Relaxed surfaces of NbTe5NaTiMgTl (Pm)

Miller indices refer to the conventional cell with roughly a = 6.9 Å, b = 4.0 Å, c = 19.7 Å, beta = 90.0°. A slab's termination, or an adsorbate's site, needn't be the most stable one. Unless it was free, the lattice is the bulk crystal's, which may come from another functional.

A (001) slab (2 Mg, 2 Na, 2 Nb, 10 Te, 2 Ti and 2 Tl atoms, net moment 2.1 μB), relaxed in r2SCAN with the first 13 atoms held:
20
Lattice="3.9961 0 0 0 7.0142 0 0 0 34.5316" pbc="T T F"
Ti 1.998 3.554 11.574
Te 1.998 1.205 13.29
Te 0 4.726 13.287
Ti 0 0.063 15.028
Mg 1.998 3.481 15.171
Te 1.998 5.892 16.613
Te 0 2.267 16.72
Na 1.998 3.507 18.788
Na 0 7 18.822
Te 1.998 1.177 21.034
Te 0 4.676 21.039
Nb 1.998 3.502 22.749
Nb 0 7.013 22.738
Tl 1.998 3.286 7.75
Te 1.998 5.671 9.769
Te 0 2.282 10.046
Mg 0 6.827 11.336
Te 1.998 1.204 24.433
Te 0 4.647 24.451
Tl 0 6.958 26.588

A (001) slab (2 Mg, 2 Na, 2 Nb, 10 Te, 2 Ti and 2 Tl atoms, net moment 1.8 μB), relaxed in r2SCAN with the first 10 atoms held:
20
Lattice="3.9961 0 0 0 7.0142 0 0 0 32.108" pbc="T T F"
Ti 0 0.063 12.604
Mg 1.998 3.481 12.748
Te 1.998 5.892 14.189
Te 0 2.267 14.297
Na 1.998 3.507 16.364
Na 0 7 16.398
Te 1.998 1.177 18.611
Te 0 4.676 18.615
Nb 1.998 3.502 20.325
Nb 0 7.013 20.315
Te 1.998 5.84 7.363
Te 0 2.507 7.639
Mg 0 0.014 8.988
Ti 1.998 3.806 8.97
Te 1.998 1.208 10.897
Te 0 4.73 10.855
Te 1.998 1.172 22.014
Te 0 4.682 22.016
Tl 1.998 3.487 24.443
Tl 0 6.995 24.455
